Relaxed structures: F-43m AlP(110) on Cc Cu2GeSe3(010)

2 cells of AlP(110) on 1 of Cu2GeSe3(010), with [1-12] along [100]; the film is strained by +1.8% and +0.9% in the plane and −0.5% along its normal. The learned potential PET-MAD placed the film on the substrate, for up to three pairs of terminations. DFT then relaxed up to 6 Å on each side of the interface, with the rest of the substrate held and the rest of the film rigid, and the same atoms of each slab alone.

The interface (20 Al, 16 Cu, 8 Ge, 20 P and 24 Se atoms), relaxed in r2SCAN+rVV10:
88
Lattice="6.7544 0 0 2.2289 6.4211 0 0 0 56" pbc="T T F"
Se 4.342 0.842 7.413
Se 2.066 3.983 7.508
Ge 4.053 3.005 8.178
Cu 8.474 6.187 8.305
Cu 3.401 0.118 9.507
Cu 7.79 3.293 9.584
Se 5.524 4.112 9.616
Se 1.08 0.874 9.652
Ge 6.646 0.155 11.553
Se 4.372 0.816 11.593
Cu 4.47 3.204 11.579
Se 2.186 4.075 11.577
Cu 3.364 0 13.59
Se 1.094 0.86 13.582
Ge 7.739 3.352 13.607
Se 5.472 4.036 13.581
Cu 6.667 0.034 15.497
Se 4.432 0.865 15.537
Se 2.169 4.075 15.524
Cu 4.404 3.244 15.564
Ge 3.247 0.141 17.454
Se 0.981 0.826 17.48
Cu 7.855 3.211 17.47
Se 5.585 4.07 17.478
Cu 6.741 0 19.482
Se 4.471 0.86 19.474
Ge 4.362 3.352 19.498
Se 2.095 4.036 19.472
Cu 3.29 0.034 21.388
Se 1.054 0.865 21.428
Se 5.546 4.075 21.416
Cu 7.782 3.244 21.456
Ge 6.624 0.141 23.345
Se 4.358 0.826 23.371
Cu 4.478 3.211 23.362
Se 2.208 4.07 23.37
Se 5.473 4.053 25.341
Cu 3.358 0.016 25.381
Se 1.089 0.869 25.368
Ge 7.732 3.364 25.387
Cu 6.641 0.021 27.27
Se 4.423 0.885 27.332
Cu 4.391 3.257 27.302
Se 2.16 4.066 27.305
Se 1.063 0.899 29.194
Se 5.571 4.096 29.216
Ge 3.371 0.112 29.3
Cu 7.877 3.334 29.348
P 2.192 4.114 31.143
Al 6.753 0.021 31.211
P 4.511 0.946 31.186
Al 4.395 3.375 31.222
Al 3.336 0.101 33.109
P 1.109 0.949 33.089
Al 7.879 3.348 33.074
P 5.621 4.135 33.101
Al 6.742 0.115 35.013
P 4.496 0.937 35.007
Al 4.469 3.335 35.017
P 2.229 4.146 35.024
Al 3.36 0.121 36.936
P 1.117 0.935 36.936
Al 7.852 3.332 36.936
P 5.609 4.146 36.936
Al 6.737 0.121 38.857
P 4.495 0.935 38.857
Al 4.475 3.332 38.857
P 2.232 4.146 38.857
Al 3.36 0.121 40.778
P 1.117 0.935 40.778
Al 7.852 3.332 40.778
P 5.609 4.146 40.778
Al 6.737 0.121 42.699
P 4.495 0.935 42.699
Al 4.475 3.332 42.699
P 2.232 4.146 42.699
Al 3.351 0.111 44.598
P 1.097 0.92 44.632
Al 7.842 3.322 44.598
P 5.589 4.13 44.632
P 4.493 0.931 46.532
P 2.231 4.142 46.532
Al 6.737 0.116 46.611
Al 4.474 3.326 46.611
Al 7.52 3.094 48.019
Al 5.257 6.305 48.019
P 1.006 0.857 48.608
P 5.498 4.067 48.608

The strained slab of F-43m AlP(110) alone (20 Al and 20 P atoms), relaxed in r2SCAN+rVV10:
40
Lattice="6.7544 0 0 2.2289 6.4211 0 0 0 30.72" pbc="T T F"
P 4.38 0.863 6.569
P 2.115 4.073 6.57
Al 4.136 3.099 7.16
Al 8.629 6.309 7.16
Al 3.354 0.12 8.566
P 1.111 0.936 8.648
Al 7.845 3.33 8.566
P 5.603 4.147 8.647
P 4.468 0.923 10.545
P 2.205 4.135 10.545
Al 6.72 0.114 10.581
Al 4.457 3.324 10.58
Al 3.353 0.123 12.478
P 1.11 0.938 12.478
Al 7.844 3.334 12.478
P 5.602 4.148 12.478
Al 6.73 0.123 14.399
P 4.487 0.938 14.399
Al 4.467 3.334 14.399
P 2.224 4.148 14.399
Al 3.353 0.123 16.32
P 1.11 0.938 16.32
Al 7.844 3.334 16.32
P 5.602 4.148 16.32
Al 6.73 0.123 18.241
P 4.487 0.938 18.241
Al 4.467 3.334 18.241
P 2.224 4.148 18.241
Al 3.343 0.114 20.14
Al 7.835 3.324 20.14
P 1.09 0.922 20.174
P 5.582 4.133 20.174
P 4.486 0.934 22.075
P 2.223 4.144 22.075
Al 6.73 0.118 22.153
Al 4.467 3.329 22.153
Al 7.512 3.096 23.561
Al 5.249 6.307 23.561
P 0.999 0.859 24.151
P 5.49 4.07 24.151
